Relaxed structures: amorphous Si72Zr23P5 oxide

A learned potential made each cell by melting and quenching, and DFT then relaxed it at 0 K.

A cell of the glass, with its volume free (O67P2Si24Zr7), relaxed in r2SCAN+rVV10:
100
Lattice="11.2935 0 0 0 11.2935 0 0 0 11.2935" pbc="T T T"
Si 7.809 2.108 0.313
Si 6.141 8.976 0.277
Si 3.619 10.323 0.344
O 11.25 10.854 0.326
O 6.809 10.48 0.374
O 9.018 1.083 0.646
O 8.2 3.609 0.729
O 8.504 6.339 0.693
Si 0.651 9.468 0.827
Si 7.497 5.048 0.885
O 2.246 9.802 1.022
O 0.178 4.021 1.15
O 6.54 1.652 1.237
Si 6.175 0.12 1.537
O 4.584 11.012 1.549
O 6.201 8.419 1.792
O 6.625 5.106 2.204
O 11.231 9.064 2.204
Si 0.035 3.385 2.631
O 0.707 1.935 2.832
O 9.743 3.514 2.972
O 6.778 10.994 3.054
O 5.013 3.403 3.35
O 3.76 8.251 3.354
O 3.519 1.148 3.613
Si 6.204 4.466 3.599
Zr 5.534 9.041 3.552
O 2.968 5.529 3.801
O 0.643 4.34 3.857
O 8.684 1.453 4.044
Zr 10.91 9.113 4.119
O 9.129 10.132 4.144
Si 8.028 11.284 4.207
Si 4.218 2.393 4.315
Si 8.902 3.041 4.254
O 7.469 3.757 4.32
O 0.628 7.261 4.28
Zr 1.638 0.92 4.355
O 1.091 10.303 4.438
O 5.702 5.691 4.496
Zr 2.692 7.281 4.617
Si 2.051 4.528 4.666
O 6.839 8.335 4.806
O 2.848 3.136 4.935
O 4.559 10.223 5.023
O 8.908 6.677 5.075
O 5.304 1.963 5.434
O 7.201 0.059 5.596
O 0.346 1.702 5.598
O 9.765 3.526 5.582
Zr 10.739 6.103 5.647
Si 7.735 7.508 5.875
O 1.593 5.39 5.999
Si 5.343 6.023 6.038
O 4.079 7.003 6.056
O 10.847 8.14 6.234
O 2.856 0.391 6.275
P 4.009 10.66 6.344
Si 6.211 1.047 6.393
Si 10.787 2.637 6.575
O 5.048 4.547 6.705
O 6.705 6.563 6.713
O 8.397 8.459 7.008
O 5.156 0.068 7.188
O 10.087 10.429 7.178
O 3.492 9.587 7.281
O 7.002 1.935 7.447
Si 9.918 8.836 7.388
O 9.816 1.706 7.482
O 0.403 3.557 7.495
O 10.172 5.65 7.482
O 3.29 3.186 7.892
P 4.426 4.16 8.091
Si 10.42 0.37 8.164
O 0.721 0.537 8.373
O 8.232 4.038 8.39
Zr 1.739 4.795 8.392
Zr 2.418 10.901 8.608
Si 7.116 2.935 8.7
O 3.801 5.405 8.695
Si 9.374 5.129 8.792
O 10.433 8.412 8.847
O 5.608 3.583 8.902
O 1.109 6.626 8.957
O 1.604 9.253 9.089
O 8.6 6.458 9.293
Si 0.598 8.048 9.496
O 9.711 0.137 9.597
O 7.413 2.099 10.042
O 10.267 4.509 10.004
O 1.505 3.99 10.155
O 3.29 11.282 10.373
O 7.002 8.142 10.502
Si 7.695 6.704 10.574
O 11.082 2.075 10.745
O 6.634 5.448 10.824
Si 0.101 3.66 10.854
Si 10.298 0.691 11.005
O 0.446 8.215 11.106
O 4.585 9.113 11.104

A cell of the glass, with its volume free (O69P2Si24Zr8), relaxed in r2SCAN+rVV10:
103
Lattice="11.4776 0 0 0 11.4776 0 0 0 11.4776" pbc="T T T"
O 5.217 5.477 0.009
O 7.373 9.592 0.05
O 2.568 5.904 0.308
Si 7.913 8.113 0.372
P 10.574 11.456 0.406
O 7.799 5.017 0.694
O 3.701 3.523 0.794
Si 8.076 1.292 0.883
Si 6.365 5.725 1.121
O 6.773 7.291 1.189
Zr 2.289 7.653 1.165
O 9.284 8.047 1.248
O 6.8 0.389 1.265
O 10.248 3.78 1.278
O 0.183 10.883 1.276
Si 5.28 11.306 1.261
O 9.618 0.775 1.356
Si 8.677 4.055 1.631
O 1.206 2.714 1.66
O 7.884 2.652 1.689
O 4.208 0.876 1.846
O 4.096 7.545 2.014
O 0.451 8.163 1.971
Zr 3.116 2.414 2.283
Si 11.469 3.471 2.316
Si 10.363 8.063 2.42
O 5.313 10.083 2.386
O 5.937 5.097 2.559
O 2.711 9.49 2.723
O 0.552 4.884 2.943
Si 4.243 8.89 2.883
O 8.742 4.59 3.15
Zr 0.868 10.303 3.169
O 10.236 6.725 3.332
O 10.236 9.382 3.358
O 1.563 0.843 3.546
O 10.961 2.644 3.704
O 4.07 3.535 3.68
Si 5.404 4.416 3.924
Si 11.397 5.878 4.035
O 6.47 0.752 4.113
O 4.908 8.673 4.318
O 10.81 0.076 4.431
Si 0.288 1.367 4.439
O 6.595 3.411 4.549
O 1.037 6.799 4.706
Zr 5.903 10.381 4.751
Zr 8.844 3.908 4.928
O 1.011 9.509 4.959
O 5.298 5.569 5.057
Si 6.812 1.869 5.189
O 10.826 4.909 5.299
Zr 9.711 9.848 5.349
O 4.145 11.366 5.258
O 7.769 10.12 5.427
O 8.397 2.073 5.538
O 9.597 7.866 5.786
O 0.82 1.818 5.921
O 3.275 6.895 5.933
O 8.274 5.446 5.967
Si 1.718 6.905 6.184
Si 4.567 6.051 6.405
O 5.973 1.658 6.556
Si 0.946 9.636 6.575
Si 9.008 6.695 6.711
Si 3.783 10.852 6.715
O 5.027 9.7 6.812
Si 11.287 5.007 6.946
O 10.967 10.213 6.909
O 1.315 5.534 6.966
O 2.247 10.498 7.025
O 1.187 8.111 7.095
O 4.204 4.742 7.266
Si 0.955 2.388 7.428
O 5.319 7.111 7.365
O 11.255 3.521 7.532
O 10.231 6.003 7.585
O 2.413 2.943 7.796
O 7.973 7.226 7.789
O 4.11 0.35 7.984
Si 5.106 8.566 8.029
Si 5.474 1.3 8.063
Si 3.724 3.713 8.413
O 0.528 1.309 8.573
O 4.926 2.668 8.722
O 6.545 0.426 8.835
O 8.694 9.616 8.816
O 3.782 8.928 8.856
Si 7.894 8.231 9.011
O 6.344 8.796 9.038
O 1.052 10.574 9.64
O 3.401 4.487 9.78
P 0.987 0.588 9.866
Zr 3.195 10.352 10.128
Zr 7.795 10.9 10.062
O 2.365 0.983 10.354
O 8.213 7.435 10.39
O 8.215 1.287 10.774
O 11.336 1.016 10.906
O 9.804 10.536 11.011
Si 3.712 4.837 11.339
O 2.525 9.028 11.35
O 4.786 10.847 11.265

A cell of the glass, with its volume free (O69P2Si24Zr8), relaxed in r2SCAN+rVV10:
103
Lattice="11.3491 0 0 0 11.3491 0 0 0 11.3491" pbc="T T T"
O 0.757 7.391 0.416
Si 3.202 10.147 0.534
Si 5.961 10.991 0.712
O 3.774 3.697 0.853
Si 9.244 6.921 0.922
O 7.632 7.249 0.9
O 6.651 9.471 0.901
Zr 11.15 1.243 1.012
Si 1.269 5.963 1.033
O 9.283 1.807 1.32
O 4.476 10.807 1.316
Zr 4.452 5.518 1.431
O 6.795 0.732 1.543
O 2.724 6.385 1.508
O 2.074 9.581 1.499
O 1.455 2.298 1.589
O 9.317 5.443 1.633
O 10.003 8.034 1.769
P 6.772 8.203 1.766
O 10.879 10.882 1.831
Si 2.895 2.925 1.997
Si 7.951 1.657 2.181
O 5.512 7.523 2.152
O 0.421 5.602 2.349
Zr 0.315 9.178 2.286
O 7.376 3.194 2.353
O 3.776 1.87 2.848
Si 10.334 5.051 2.841
O 2.716 4.225 3.019
O 5.596 4.764 3.005
O 7.628 8.698 2.956
O 10.395 3.503 3.315
P 6.679 3.877 3.572
O 8.214 1.053 3.665
O 0.94 9.974 3.952
O 10.031 5.865 4.229
O 7.696 4.712 4.327
O 6.154 2.743 4.444
O 10.037 8.458 4.35
Si 8.448 8.771 4.36
O 0.911 1.296 4.46
Si 2.744 4.544 4.609
Zr 4.387 1.709 4.708
O 3.18 11.229 4.709
O 3.175 6.106 4.789
O 0.885 7.351 4.822
Si 1.545 11.164 4.792
O 5.902 0.029 4.901
Si 7.521 0.314 4.939
Zr 11.266 2.913 5.02
O 8.24 10.216 4.989
Si 10.668 7.118 5.113
O 1.219 4.296 5.158
O 3.646 3.437 5.34
O 7.816 7.587 5.259
Si 2.334 7.262 5.592
O 3.032 8.694 5.768
Zr 4.453 10.11 6.072
O 7.978 1.163 6.24
Zr 8.434 5.372 6.151
O 5.632 8.557 6.152
O 1.112 10.872 6.333
O 10.054 6.702 6.526
O 10.123 3.83 6.579
O 4.21 0.989 6.723
Si 7.007 7.907 6.694
O 7.512 3.754 6.918
O 1.96 6.589 7.001
O 0.02 1.799 7.176
O 7.102 6.39 7.237
Si 7.68 2.256 7.424
Si 0.534 0.262 7.611
O 7.735 9.006 7.608
Si 10.39 2.932 7.931
O 5.326 10.621 7.998
Si 5.003 0.899 8.138
O 6.395 1.708 8.236
O 10.642 10.803 8.223
O 9.013 2.236 8.401
O 1.762 0.402 8.622
Si 2.064 6.46 8.574
O 2.175 4.878 8.961
O 11.154 3.676 9.138
O 3.358 7.272 9.064
O 0.665 7.023 9.19
O 4.056 1.388 9.338
Zr 6.917 9.803 9.256
O 5.85 8.205 9.591
Si 2.556 1.097 9.835
Si 10.273 10.579 9.804
Si 1.236 3.965 9.897
O 8.718 10.297 10.01
O 1.843 2.504 10.202
Si 4.452 7.678 10.195
O 11.109 9.266 10.322
Si 11.214 7.669 10.416
O 10.885 0.547 10.538
O 6.032 11.196 10.491
O 9.786 6.924 10.724
O 3.757 8.944 10.956
O 2.526 0.06 11.067
O 4.807 6.355 11.052
O 1.001 4.785 11.284

A cell of the glass, with its volume free (O67P2Si24Zr7), relaxed in r2SCAN+rVV10:
100
Lattice="11.3735 0 0 0 11.3735 0 0 0 11.3735" pbc="T T T"
Zr 8.66 5.147 0.02
O 1.166 1.796 0.073
O 6.475 8.768 0.085
Si 1.192 9.32 0.567
Si 10.221 11.057 0.553
O 7.013 0.009 0.668
O 6.832 5.671 0.656
O 0.416 10.73 0.694
O 5.902 2.775 0.803
O 3.274 3.048 0.827
Zr 7.656 1.881 0.864
O 3.212 0.473 1.179
Si 2.317 1.799 1.206
Si 10.737 6.904 1.22
O 0.258 8.194 1.204
Si 6.469 9.949 1.178
O 10.854 3.25 1.327
O 2.529 9.357 1.448
O 9.189 7.357 1.457
O 4.82 6.538 1.659
O 5.03 10.114 1.913
O 8.948 4.839 1.99
O 9.592 11.05 2.019
Si 3.476 10.513 2.056
Si 6.166 5.824 2.185
O 7.526 9.342 2.281
Si 9.722 3.526 2.454
O 8.683 2.308 2.581
O 11.293 6.131 2.569
O 1.773 2.04 2.73
Si 8.252 7.926 2.693
O 7.129 6.837 3.036
O 6.126 4.479 3.108
O 1.729 4.566 3.097
O 4.011 3.108 3.565
P 0.383 5.108 3.574
O 2.983 10.793 3.553
Si 2.42 3.149 3.719
O 10.69 3.993 3.748
Zr 8.897 10.525 3.812
O 9.145 8.506 3.904
Si 5.431 3.526 4.223
O 7.065 11.2 4.176
O 6.23 2.195 4.687
O 0.527 5.811 4.907
Si 6.152 0.642 5.223
O 2.01 3.22 5.246
Si 3.094 10.996 5.155
O 10.088 11.187 5.202
O 4.587 0.246 5.356
O 5.212 4.337 5.598
O 3.097 5.856 5.685
O 1.902 0.54 5.783
O 2.996 9.487 5.78
Si 1.561 5.976 6.185
Si 4.49 5.486 6.441
O 5.503 6.728 6.559
O 6.812 0.293 6.69
O 1.354 7.48 6.652
Zr 11.301 0.09 6.752
Si 2.082 8.89 6.977
Zr 2.011 2.575 7.163
O 1.114 4.893 7.296
O 6.317 9.073 7.331
O 0.892 9.865 7.35
O 0.262 1.936 7.452
O 7.973 7.018 7.586
Si 6.346 7.495 7.709
O 3.42 1.383 7.905
O 4.062 4.878 7.883
Si 6.55 10.59 7.886
O 3.054 8.658 8.252
O 10.264 6.173 8.402
O 10.183 11.105 8.392
P 9.071 7.074 8.691
O 9.568 8.531 8.749
O 5.301 11.086 8.738
O 7.756 10.479 8.946
O 2.187 3.528 9.121
O 5.818 7.029 9.14
Si 4.038 0.609 9.16
Si 9.292 10.103 9.223
Si 3.32 4.69 9.316
Zr 0.506 5.093 9.312
Si 2.888 9.25 9.743
O 2.308 5.89 9.786
O 3.026 10.875 9.79
O 8.414 6.654 9.99
O 10.965 3.502 10.088
O 4.511 1.71 10.252
O 4.51 4.378 10.4
O 1.413 8.963 10.381
O 3.905 8.448 10.678
O 9.549 10.077 10.832
O 8.304 3.283 10.98
Zr 5.337 7.225 11.101
O 9.97 1.221 11.343
Si 11.079 2.453 11.307
Si 4.591 2.962 11.265
O 10.766 5.942 11.294
